Relaxed structures: amorphous SiO2/HfO2 with an oxide layer of 75% Ta and 25% Te

Each slab has the added oxide between SiO2 below and HfO2 above. Learned potentials melted, quenched and relaxed it. DFT then relaxed only its middle, for up to 12 steps.

A slab (Hf24O115Si24Ta6Te2), relaxed in r2SCAN:
171
Lattice="10.5 0 0 0 10.5 0 0 0 30" pbc="T T F"
O 7.251 0.693 5.385
O 0.292 7.362 5.416
O 4.544 0.043 5.469
O 1.915 9.595 5.541
O 9.718 9.804 5.501
O 3.735 7.748 5.61
O 0.119 4.393 5.833
O 5.562 2.706 5.859
Si 5.759 1.071 6.022
Si 0.486 8.895 5.985
Si 3.477 9.357 5.991
Si 8.717 0.44 6.117
O 9.642 1.796 6.115
O 4.323 5.068 6.115
Si 0.344 5.976 6.312
Si 3.5 6.407 6.572
Si 5.507 4.121 6.731
Si 10.071 3.192 6.828
O 1.92 6.02 6.79
O 6.832 5.11 6.862
O 9.479 6.137 7.242
O 5.866 0.78 7.618
O 8.721 3.647 7.592
O 0.529 8.757 7.62
O 3.595 9.379 7.619
O 8.28 10.356 7.588
Si 8.234 5.179 7.729
O 0.654 3.058 8.044
O 4.152 6.838 7.999
O 6.113 8.684 8.005
O 5.189 3.599 8.239
Si 6.819 10.139 8.272
Si 4.563 8.34 8.423
O 0.574 0.648 8.616
Si 0.458 9.596 8.992
Si 0.279 2.088 9.29
O 7.94 5.573 9.269
O 9.245 2.019 9.766
Si 5.274 3.162 9.753
O 9.668 9.077 9.817
O 7.033 10.354 9.83
O 6.843 2.959 9.978
O 4.536 8.528 10.031
O 1.722 9.257 9.963
O 4.48 1.863 10.443
O 1.086 2.566 10.598
Si 8.154 2.587 10.807
O 4.56 4.172 10.857
Si 8.281 5.567 10.853
O 9.378 6.741 11.152
Si 9.522 8.36 11.271
O 8.699 4.051 11.353
Si 7.209 10.349 11.428
Si 4.644 8.8 11.628
Si 1.701 9.417 11.579
O 7.015 6.042 11.691
O 7.803 1.333 11.814
Si 4.181 2.832 11.769
O 8.244 9.156 11.908
O 1.39 0.425 12.008
O 5.73 9.971 11.995
Si 1.342 2.016 12.102
O 0.413 8.556 12.107
O 3.148 9.093 12.171
O 2.755 2.689 12.487
O 5.064 7.5 12.456
O 5.311 2.664 12.903
Si 6.18 6.497 12.982
O 0.218 2.261 13.251
O 5.479 5.215 13.601
Si 5.628 3.697 14.113
O 7.153 7.178 14.125
O 7.088 3.404 14.712
Ta 10.368 1.527 15.014
Te 0.032 5.988 14.972
O 8.538 1.282 15.176
O 4.439 3.609 15.196
O 1.4 4.699 15.158
O 0.977 7.537 15.192
O 0.33 10.265 15.526
O 5.471 8.954 15.606
O 1.431 2.203 15.875
Te 7.059 8.002 15.879
O 9.735 3.001 16.344
Ta 7.617 2.639 16.439
O 2.746 8.718 16.41
O 3.641 0.858 16.817
O 10.171 5.478 16.772
O 6.38 6.576 16.833
Ta 0.866 8.888 16.784
O 6.569 1.223 16.878
Ta 1.023 3.777 16.913
Ta 4.368 4.33 16.948
O 3.374 5.868 16.956
Ta 4.252 9.681 17.007
O 6.287 3.849 17.145
O 9.78 7.997 17.093
O 2.927 3.287 17.526
O 5.663 9.777 18.395
O 0.779 10.274 18.351
O 0.896 2.413 18.542
O 8.262 2.424 18.469
O 1.347 7.651 18.487
O 1.181 4.983 18.593
O 8.219 5.204 18.744
Hf 9.793 6.603 18.736
O 3.263 9.727 18.724
Hf 2.8 1.302 18.785
O 4.646 7.464 18.781
O 8.02 7.649 18.767
O 4.704 4.896 18.893
O 8.29 10.396 18.858
Hf 6.564 1.098 18.974
Hf 2.945 6.421 19.034
O 4.687 1.901 19.053
Hf 6.431 6.431 19.066
Hf 9.845 1.161 19.164
O 10.004 8.012 20.247
Hf 4.688 9.034 20.211
Hf 1.326 9.108 20.2
O 2.791 2.739 20.333
Hf 1.095 3.856 20.32
Hf 8.201 3.905 20.255
Hf 8.149 8.994 20.295
O 6.577 2.651 20.419
Hf 4.717 3.544 20.383
O 9.859 2.683 20.535
O 9.959 5.28 20.649
O 2.905 7.902 20.57
O 6.377 7.881 20.56
O 2.683 0.169 20.722
O 2.799 5.242 20.7
O 6.449 5.175 20.722
O 6.366 10.447 20.722
O 10.026 10.494 20.752
O 1.151 4.105 22.377
O 4.651 4.103 22.375
O 8.148 4.105 22.378
O 1.152 9.356 22.374
O 4.649 9.352 22.375
O 8.148 9.355 22.372
O 1.151 1.382 22.569
O 4.65 1.379 22.57
O 8.149 1.381 22.569
O 1.149 6.63 22.568
O 4.65 6.627 22.569
O 8.149 6.63 22.569
Hf 2.899 0.265 22.86
Hf 6.399 0.265 22.86
Hf 9.9 0.267 22.856
Hf 2.898 5.514 22.858
Hf 6.399 5.514 22.86
Hf 9.899 5.516 22.86
Hf 4.651 2.849 23.958
Hf 8.15 2.85 23.96
Hf 1.151 2.85 23.96
Hf 1.151 8.1 23.956
Hf 4.65 8.098 23.959
Hf 8.15 8.101 23.956
O 2.901 4.141 24.331
O 6.397 4.141 24.332
O 9.899 4.144 24.333
O 2.899 9.391 24.332
O 6.4 9.391 24.331
O 9.899 9.393 24.326
O 2.9 1.7 24.387
O 6.4 1.7 24.386
O 9.9 1.702 24.384
O 2.899 6.95 24.383
O 6.4 6.95 24.385
O 9.9 6.953 24.384

A slab (Hf24O115Si24Ta6Te2), relaxed in r2SCAN:
171
Lattice="10.5 0 0 0 10.5 0 0 0 30" pbc="T T F"
O 6.674 5.241 5.415
O 9.338 4.465 5.555
O 8.583 6.984 5.644
O 5.724 2.921 5.659
O 5.652 0.36 5.788
O 0.932 2.723 5.931
O 3.814 4.537 5.87
O 0.122 8.522 5.886
O 7.84 9.416 5.883
Si 8.158 5.497 6.044
O 5.369 8.294 6.035
O 1.144 0.239 6.129
Si 5.435 4.437 6.114
O 3.397 1.702 6.222
O 3.029 6.829 6.251
Si 9.041 8.372 6.301
Si 5.002 1.686 6.405
Si 6.322 9.556 6.449
Si 0.051 3.935 6.509
Si 1.845 1.586 6.632
O 1.177 5.092 6.731
Si 1.333 9.261 6.733
Si 2.759 5.348 6.832
O 2.973 9.179 6.776
Si 4.019 7.942 6.867
O 5.596 4.886 7.676
O 8.157 5.403 7.672
O 9.838 3.473 7.904
O 8.956 8.503 7.922
O 5.412 1.902 7.95
O 6.14 9.698 8.066
O 1.737 1.59 8.251
O 4.577 7.365 8.303
O 0.969 8.95 8.29
O 3.217 5.222 8.415
Si 8.679 4.283 8.722
Si 4.744 5.787 8.729
Si 9.995 9.21 8.935
O 9.903 0.354 8.984
O 7.448 3.324 9.18
Si 6.159 2.361 9.313
Si 0.787 1.141 9.488
Si 5.879 9.978 9.604
O 4.263 9.946 9.88
O 6.498 0.925 10.017
O 9.15 4.855 10.139
O 5.093 3.176 10.198
O 5.43 5.845 10.158
O 1.704 0.202 10.425
O 0.414 2.439 10.378
O 6.578 8.792 10.432
O 9.94 8.728 10.497
Te 2.816 9.111 10.802
O 2.748 3.404 11.279
O 3.671 7.259 11.549
Si 1.208 3.139 11.614
Si 4.321 3.296 11.607
Si 9.346 4.683 11.744
Si 4.926 6.261 11.659
O 0.463 4.537 11.931
Si 6.617 8.657 12.045
Si 9.732 9.029 12.102
O 4.717 4.747 12.324
O 4.61 1.893 12.371
O 8.822 6.069 12.353
O 6.083 7.158 12.438
O 3.221 10.006 12.405
O 8.161 8.829 12.467
O 8.692 3.464 12.647
O 5.804 9.921 12.64
O 10.245 10.496 12.569
O 1.115 2.203 12.924
Si 4.525 0.371 12.967
O 10.425 7.98 13.11
Si 0.297 1.042 13.678
Ta 9.109 6.867 14.079
O 4.29 0.499 14.518
O 9.533 1.633 14.555
O 6.7 2.366 14.61
Ta 8.329 3.26 14.591
O 8.216 5.142 14.651
O 1.22 0.618 14.932
O 7.867 7.961 14.942
O 10.41 6.531 15.391
Te 4.093 6.69 15.413
O 4.932 8.387 15.63
Hf 2.987 0.98 15.949
O 9.986 3.767 15.976
O 5.74 6.173 16.214
Ta 6.36 1.356 16.406
O 6.683 9.995 16.378
O 4.647 2.076 16.522
Ta 6.678 7.932 16.465
O 8.046 2.437 16.592
Hf 10.235 1.556 16.702
O 2.93 6.587 16.8
Ta 9.939 5.408 16.901
O 2.986 9.91 16.933
O 8.123 6.323 17.004
O 1.691 2.155 17.169
O 9.975 10.178 17.152
O 0.949 5.366 17.959
O 6.518 1.496 18.341
O 6.718 7.905 18.385
O 9.559 1.921 18.541
O 9.11 4.669 18.631
O 3.699 4.615 18.73
O 9.378 7.484 18.676
O 6.654 4.71 18.764
O 4.078 8.086 18.812
O 1.511 8.272 18.841
O 3.833 1.174 18.868
Hf 2.75 2.872 18.912
Hf 10.227 9.199 18.865
Hf 2.907 9.764 18.901
Hf 7.797 2.984 18.996
Hf 2.642 6.516 18.962
Ta 7.844 6.339 19.096
O 1.219 0.29 19.388
O 1.145 3.081 20.046
Hf 5.338 1.121 20.276
Hf 10.373 1.391 20.35
Hf 5.167 4.679 20.271
Hf 10.491 4.83 20.303
Hf 5.393 8.261 20.319
O 6.387 9.964 20.297
O 1.382 6.09 20.43
O 9.353 10.143 20.431
O 6.4 2.873 20.481
O 6.435 6.497 20.46
O 3.863 2.962 20.701
O 9.042 2.984 20.735
O 8.909 6.095 20.715
O 3.937 6.362 20.677
O 3.871 9.884 20.741
O 5.021 1.167 22.382
O 10.273 1.175 22.386
O 5.015 4.67 22.377
O 10.267 4.684 22.383
O 5.023 8.165 22.384
O 10.275 8.189 22.393
O 2.492 1.173 22.578
O 7.742 1.174 22.582
O 2.486 4.673 22.57
O 7.739 4.679 22.576
O 2.493 8.176 22.581
O 7.745 8.178 22.588
Hf 3.602 2.924 22.858
Hf 8.852 2.928 22.863
Hf 3.606 6.422 22.86
Hf 8.857 6.428 22.872
Hf 3.608 9.924 22.865
Hf 8.861 9.928 22.877
Hf 1.019 1.177 23.971
Hf 6.268 1.171 23.97
Hf 1.018 4.677 23.966
Hf 6.264 4.672 23.965
Hf 1.024 8.178 23.976
Hf 6.269 8.171 23.973
O 4.967 2.923 24.335
O 10.218 2.936 24.337
O 4.971 6.416 24.338
O 10.226 6.432 24.346
O 4.972 9.92 24.343
O 2.162 2.927 24.388
O 7.409 2.925 24.388
O 2.168 6.423 24.387
O 7.414 6.421 24.397
O 2.167 9.928 24.393
O 7.414 9.925 24.399
O 10.224 9.936 24.357

A slab (Hf24O115Si24Ta6Te2), relaxed in r2SCAN:
171
Lattice="10.5 0 0 0 10.5 0 0 0 30" pbc="T T F"
O 9.456 5.36 5.36
O 6.75 5.894 5.381
O 4.896 7.964 5.355
O 4.37 0.25 5.656
O 1.628 4.806 5.742
O 0.571 7.324 5.656
O 4.18 5.397 5.814
O 2.514 9.02 5.757
Si 5.356 6.507 5.974
O 6.089 2.103 6.122
O 3.513 2.834 6.101
Si 0.357 5.767 6.095
Si 4.083 9.208 6.08
O 0.042 10.028 6.11
Si 8.049 5.33 6.186
Si 1.043 8.726 6.316
Si 3.06 4.377 6.414
Si 4.574 1.642 6.474
O 7.927 3.803 6.695
O 8.487 1.21 6.891
Si 7.349 2.369 7.103
Si 9.803 0.37 7.314
O 8.207 6.273 7.507
O 5.62 6.753 7.557
O 0.142 5.611 7.716
O 4.476 9.098 7.661
O 1.114 8.47 7.909
O 0.369 1.413 8.018
O 2.906 4.525 8.038
O 4.504 1.344 8.079
O 9.441 9.755 8.443
Si 4.758 7.742 8.495
O 6.78 2.412 8.639
Si 9.351 6.058 8.621
O 3.315 7.041 8.661
Si 0.017 8.71 9.066
Si 5.615 1.481 9.236
Si 3.132 5.568 9.307
O 9.655 7.391 9.432
Si 0.541 1.997 9.508
O 6.037 10.452 9.543
O 8.81 4.875 9.599
O 1.406 3.316 9.811
O 9.555 2.348 10.049
O 5.355 8.078 9.977
O 1.385 0.941 10.331
O 4.457 5.357 10.3
O 3.405 9.766 10.281
O 1.929 5.621 10.403
O 0.822 8.974 10.415
Si 5.017 9.589 10.468
O 5.126 2.024 10.672
Si 9.112 3.763 10.735
Si 1.921 10.055 10.861
Si 1.36 4.282 11.127
O 10.329 4.389 11.613
O 7.935 3.342 11.735
Si 4.817 5.652 11.873
O 5.264 10.159 11.976
Si 5.146 1.3 12.144
O 6.306 6.118 12.323
O 2.169 3.779 12.42
O 1.879 10.137 12.443
O 3.734 6.749 12.547
O 4.666 4.27 12.706
O 3.765 1.751 12.815
O 6.361 1.767 13.058
Si 7.622 2.753 13.217
Si 3.475 3.295 13.248
Te 3.782 8.104 13.912
Si 1.292 9.7 13.872
O 8.719 1.828 13.974
O 1.73 8.13 13.978
O 7.341 4.047 14.121
Ta 6.794 5.886 14.234
O 10.251 10.051 14.216
O 5.568 7.454 14.593
O 3.563 3.35 14.835
O 8.325 6.631 14.822
O 2.212 0.113 14.861
O 1.289 4.906 15.122
Ta 9.345 0.765 15.435
O 3.366 7.247 15.615
O 0.47 2.029 15.69
O 5.957 5.325 15.892
O 7.977 10.258 16.142
Ta 1.81 6.076 16.291
O 9.507 4.778 16.53
O 0.334 7.348 16.506
Ta 1.961 0.889 16.569
O 6.093 2.496 16.583
Hf 4.184 3.175 16.714
O 3.896 1.098 16.82
O 8.821 2.352 16.791
Hf 5.142 6.957 16.81
Hf 8.887 6.693 16.883
O 0.167 10.464 16.89
O 3.585 5.286 17.035
O 7.068 7.601 17.014
O 2.16 2.812 17.143
Ta 0.225 3.456 17.101
O 2.512 9.466 17.238
Te 7.42 3.569 17.316
O 5.102 9.027 17.489
O 1.247 5.026 17.83
Hf 0.682 8.82 17.977
Hf 7.224 9.506 17.952
O 9.151 8.311 18.271
Ta 3.921 10.177 18.513
O 2.226 0.81 18.717
O 8.607 5.867 18.714
O 8.487 0.282 18.836
O 10.403 2.742 18.817
O 4.569 3.547 18.819
O 4.997 6.496 18.79
O 2.023 7.198 18.76
O 5.553 0.632 18.897
O 7.325 2.959 19.137
Hf 3.12 5.267 19.1
O 6.962 8.553 19.766
O 0.74 9.272 19.858
Hf 8.818 1.69 20.006
O 3.8 8.982 20.003
O 2.194 3.869 20.056
Hf 8.661 7.173 20.109
Hf 5.441 2.175 20.18
Hf 1.77 2.019 20.265
Hf 5.387 7.499 20.466
Hf 1.801 7.887 20.665
O 3.663 1.364 20.798
O 0.068 6.794 20.848
O 0.058 1.22 20.916
O 6.987 6.321 20.908
O 3.498 6.406 20.858
O 7.066 1.313 20.955
O 1.813 4.604 22.496
O 5.32 4.604 22.498
O 8.814 4.601 22.499
O 1.813 9.853 22.495
O 5.323 9.853 22.497
O 8.814 9.851 22.5
O 1.812 1.877 22.688
O 5.315 1.878 22.69
O 8.812 1.876 22.696
O 1.815 7.128 22.688
O 5.317 7.128 22.691
O 8.815 7.127 22.694
Hf 0.062 0.762 22.982
Hf 3.565 0.764 22.979
Hf 7.064 0.761 22.985
Hf 0.064 6.013 22.981
Hf 3.565 6.014 22.98
Hf 7.066 6.011 22.983
Hf 1.814 3.348 24.078
Hf 5.315 3.348 24.08
Hf 8.813 3.347 24.083
Hf 1.816 8.598 24.078
Hf 5.318 8.598 24.08
Hf 8.816 8.597 24.082
O 3.563 4.64 24.449
O 3.566 9.89 24.448
O 0.065 2.199 24.507
O 3.562 2.2 24.503
O 7.061 2.197 24.51
O 0.063 4.64 24.454
O 7.064 4.638 24.457
O 0.068 7.449 24.506
O 7.066 7.447 24.509
O 3.565 7.45 24.505
O 0.065 9.89 24.455
O 7.065 9.888 24.458

A slab (Hf24O115Si24Ta6Te2), relaxed in r2SCAN:
171
Lattice="10.5 0 0 0 10.5 0 0 0 30" pbc="T T F"
O 3.771 7.743 5.394
O 9.585 5.311 5.497
O 9.465 2.635 5.62
O 9.933 0.17 5.672
O 1.26 6.575 5.671
O 5.697 9.625 5.674
O 1.648 9.165 5.771
O 7.476 1.032 6.034
Si 2.315 7.725 6.09
O 9.752 8.157 6.05
Si 10.224 6.617 6.235
O 6.062 6.858 6.165
Si 5.131 8.196 6.181
Si 9.016 1.282 6.388
O 4.958 1.707 6.371
Si 9.757 3.975 6.425
Si 0.182 9.459 6.387
Si 6.038 0.501 6.497
O 5.662 4.224 6.739
O 0.708 3.971 7.142
Si 4.71 3.021 7.309
O 3.136 3.356 7.337
Si 5.891 5.716 7.339
O 8.655 4.036 7.614
O 2.402 7.455 7.7
O 9.818 6.382 7.807
O 4.741 8.423 7.751
O 9.345 1.273 8.008
O 0.458 9.829 7.963
O 6.136 0.165 8.057
Si 1.774 3.389 8.207
O 4.539 5.926 8.23
O 7.151 5.95 8.328
Si 8.667 5.42 8.448
Si 3.788 7.325 8.507
O 1.317 1.88 8.638
Si 0.189 0.711 8.797
O 5.104 2.772 8.853
Si 5.463 1.073 9.299
O 1.94 4.355 9.477
O 4.222 0.142 9.909
O 9.117 5.459 10.002
O 3.81 7.877 10.028
O 10.222 0.248 10.25
O 10.074 8.033 10.208
O 6.528 1.166 10.515
O 1.895 9.498 10.501
Si 3.488 9.362 10.658
Si 0.319 9.332 10.806
Si 9.917 6.559 10.907
Si 1.949 4.849 11.036
O 0.963 6.139 11.161
O 3.44 5.113 11.552
O 1.147 3.721 11.875
O 7.481 3.251 12.198
O 9.009 6.747 12.225
O 3.838 9.281 12.243
Ta 7.02 1.589 12.301
Te 5.309 5.427 12.434
O 0.002 9.366 12.379
O 0.404 1.45 12.757
O 8.454 0.501 12.977
Si 1.323 2.711 13.09
Si 10.033 0.177 13.191
O 5.363 1.628 13.209
O 2.88 2.276 13.15
O 4.512 6.925 13.264
O 6.937 5.782 13.603
Si 4.382 8.519 13.572
O 4.745 4.174 13.745
Si 8.359 6.535 13.689
O 5.833 9.265 13.822
Si 4.27 2.61 13.872
O 8.106 8.006 14.42
O 0.887 3.362 14.513
O 9.549 5.923 14.615
O 10.4 10.307 14.694
O 3.544 8.652 14.957
Te 6.898 9.072 15.407
O 4.06 2.332 15.46
O 7.06 1.89 15.569
Si 10.115 6.43 16.063
O 0.165 7.975 16.062
O 5.737 7.812 16.194
Ta 0.487 3.261 16.346
O 9.112 3.505 16.375
Ta 0.315 9.821 16.439
O 0.879 5.473 16.486
O 0.726 1.46 16.563
O 5.661 4.255 16.718
Ta 7.313 2.995 16.901
Ta 3.982 8.784 16.88
O 5.151 10.197 16.945
O 2.257 9.736 16.952
O 2.299 3.646 17.136
O 8.92 6.296 17.116
O 9.124 10.248 17.072
Ta 4.204 3.099 17.17
O 5.721 2.15 17.967
O 4.001 7.253 18.271
O 8.07 2.046 18.512
O 0.079 4.13 18.52
Hf 1.791 5.255 18.515
O 3.49 1.824 18.682
O 3.892 4.543 18.681
O 7.313 4.47 18.692
O 0.412 9.531 18.657
O 0.398 6.694 18.904
O 3.766 9.668 18.883
Hf 5.455 0.307 19.038
Hf 9.135 0.297 19.038
Hf 5.638 5.658 19.045
Hf 8.988 5.726 19.025
O 7.225 6.997 18.978
O 7.232 9.953 18.952
O 0.338 1.501 19.076
Hf 2.005 0.31 19.18
O 1.959 4.104 20.249
Hf 0.191 3.001 20.342
Hf 7.367 3.015 20.275
Hf 0.379 8.139 20.32
Hf 3.758 8.159 20.342
Hf 3.76 3.069 20.366
Hf 7.32 8.405 20.378
O 5.576 4.143 20.474
O 9.149 9.357 20.497
O 9.025 4.178 20.553
O 5.491 9.331 20.601
O 2.022 9.395 20.628
O 5.552 1.605 20.654
O 2.171 6.848 20.718
O 5.339 6.76 20.722
O 2.183 1.595 20.823
O 8.948 1.599 20.809
O 9.084 6.884 20.763
O 0.296 2.734 22.429
O 3.802 2.733 22.422
O 7.3 2.735 22.425
O 0.301 7.985 22.439
O 3.803 7.986 22.439
O 7.304 7.988 22.44
O 0.3 0.207 22.626
O 3.801 0.206 22.625
O 7.301 0.207 22.633
O 0.302 5.459 22.627
O 3.802 5.459 22.622
O 7.301 5.462 22.627
Hf 2.051 1.323 22.909
Hf 5.55 1.322 22.911
Hf 9.05 1.325 22.915
Hf 2.052 6.576 22.92
Hf 5.551 6.577 22.919
Hf 9.052 6.577 22.921
Hf 0.3 3.988 24.013
Hf 3.801 3.986 24.007
Hf 7.299 3.986 24.011
Hf 0.301 9.241 24.021
Hf 3.8 9.241 24.022
Hf 7.301 9.239 24.026
O 2.052 2.695 24.378
O 5.549 2.692 24.38
O 9.047 2.694 24.386
O 2.052 5.135 24.44
O 5.548 5.134 24.44
O 9.05 5.135 24.441
O 2.051 7.947 24.393
O 5.552 7.944 24.395
O 9.054 7.947 24.396
O 2.05 10.39 24.443
O 5.547 10.388 24.447
O 9.052 10.39 24.447

A slab (Hf24O115Si24Ta6Te2), relaxed in r2SCAN:
171
Lattice="10.5 0 0 0 10.5 0 0 0 30" pbc="T T F"
O 0.125 0.099 5.281
O 0.422 7.996 5.338
O 2.744 9.601 5.488
O 8.546 9.056 5.584
O 8.246 1.367 5.705
Si 1.164 9.407 5.746
O 8.871 6.288 5.848
O 7.656 3.997 5.889
Si 9.131 0.048 5.987
Si 9.46 7.758 6.068
O 4.395 0.877 6.437
O 6.388 6.367 6.425
O 4.925 8.612 6.502
Si 7.702 5.45 6.624
Si 7.792 2.586 6.695
Si 3.871 9.848 6.672
O 3.899 6.18 7.145
O 3.931 3.467 7.249
Si 5.206 7.167 7.185
O 6.352 2.299 7.348
O 1.158 9.436 7.358
Si 4.771 2.083 7.481
O 9.299 10.493 7.617
O 9.624 7.905 7.704
O 8.867 2.793 7.906
Si 3.706 4.853 8.081
O 7.91 5.144 8.229
Si 10.282 9.322 8.164
O 3.472 9.816 8.26
O 2.251 5.004 8.779
O 5.641 7.363 8.75
O 4.45 1.598 8.994
Si 8.786 3.986 9.017
O 10.28 4.434 9.313
Si 3.494 0.384 9.444
O 4.668 5.112 9.422
O 1.962 0.856 9.709
O 0.131 9.294 9.703
Si 1.236 4.561 9.971
Si 5.446 6.415 10.094
O 7.941 3.503 10.283
O 1.7 3.19 10.71
O 4.185 10.401 10.81
O 6.701 5.75 10.889
O 8.373 9.539 10.924
Si 1.449 1.627 11.037
O 9.57 7.235 10.983
Si 9.823 8.81 10.992
O 1.022 5.578 11.221
O 4.805 7.347 11.328
O 10.437 1.335 11.549
Si 7.495 4.476 11.501
O 6.905 1.035 11.897
Si 10.119 6.06 11.951
O 8.902 4.996 12.118
Si 7.572 10.104 12.205
Si 3.839 0.358 12.336
O 2.392 1.093 12.253
O 0.207 9.348 12.252
O 6.576 3.584 12.509
Si 5.088 8.208 12.717
O 6.525 8.969 12.663
Si 10.229 0.3 12.826
O 4.705 1.597 12.949
Si 6.27 2.054 12.987
O 4.001 9.4 13.052
O 8.708 10.494 13.31
O 10.47 6.695 13.37
Te 2.584 4.282 13.707
O 0.751 4.16 13.777
O 5.106 7.212 14.029
O 0.512 0.931 14.054
O 6.799 1.794 14.499
O 2.386 5.884 14.69
Ta 0.326 5.916 15.086
O 2.776 3.107 15.191
O 2.87 0.289 15.312
O 9.4 4.862 15.419
Ta 1.164 1.252 15.785
O 5.615 3.705 15.831
O 10.171 7.634 15.751
Te 4.544 7.301 15.902
Si 6.408 2.294 16.003
O 5.061 9.141 16.211
O 0.091 2.626 16.31
O 0.094 10.41 16.536
O 6.05 6.43 16.584
O 5.127 1.466 16.715
Hf 3.962 3.39 16.875
Ta 3.763 10.415 16.9
O 7.616 2.235 17.061
O 0.811 5.486 17.07
Ta 9.76 8.806 17.104
O 3.5 5.269 17.196
O 2.505 1.727 17.303
Hf 9.78 4.12 17.321
O 7.962 8.815 17.445
O 2.513 9.104 17.356
O 8.31 5.493 17.696
Ta 6.699 5.92 18.421
O 6.057 4.071 18.64
O 0.072 8.053 18.589
Hf 2.189 5.336 18.763
O 5.697 7.715 18.796
O 0.924 3.602 18.855
O 6.191 0.15 18.976
O 3.544 0.215 18.994
O 8.912 3.361 19.021
O 3.48 3.538 19.001
O 8.661 0.156 19.08
Hf 7.473 1.904 19.141
O 0.945 0.281 19.151
O 2.928 7.196 19.213
Hf 2.081 1.944 19.442
Hf 2.013 9.034 19.395
Ta 7.273 9.053 19.42
O 7.986 7.194 19.477
O 0.576 5.704 20.118
O 5.896 5.725 20.391
O 5.913 2.131 20.493
Hf 4.883 3.925 20.481
Hf 9.764 7.179 20.548
Hf 4.565 7.295 20.517
Hf 4.836 0.313 20.573
Hf 10.015 0.267 20.622
Hf 10.05 3.828 20.593
O 0.645 2.06 20.891
O 3.414 5.393 20.927
O 0.583 8.885 20.86
O 5.924 9.014 20.871
O 3.396 1.893 21.019
O 8.584 1.912 21.011
O 3.376 9.074 20.977
O 8.548 9.074 20.98
O 8.79 5.401 21.119
O 4.54 0.229 22.667
O 9.793 0.23 22.679
O 4.541 3.736 22.672
O 9.792 3.732 22.68
O 4.54 7.228 22.669
O 9.793 7.227 22.679
O 2.014 0.229 22.865
O 7.265 0.23 22.869
O 2.011 3.732 22.86
O 7.266 3.731 22.869
O 2.01 7.226 22.866
O 7.264 7.23 22.872
Hf 3.13 1.981 23.147
Hf 3.128 8.978 23.149
Hf 8.383 1.98 23.16
Hf 3.131 5.48 23.152
Hf 8.383 5.482 23.163
Hf 8.381 8.98 23.161
Hf 0.548 0.228 24.26
Hf 5.791 0.229 24.254
Hf 0.549 3.729 24.261
Hf 5.794 3.73 24.257
Hf 0.546 7.227 24.264
Hf 5.79 7.229 24.258
O 4.498 1.981 24.621
O 9.752 1.98 24.634
O 4.496 5.489 24.631
O 9.75 5.486 24.64
O 4.497 8.981 24.622
O 9.754 8.981 24.633
O 1.695 1.982 24.677
O 6.939 1.98 24.681
O 1.695 5.475 24.683
O 6.938 5.478 24.685
O 1.696 8.977 24.682
O 6.939 8.98 24.685
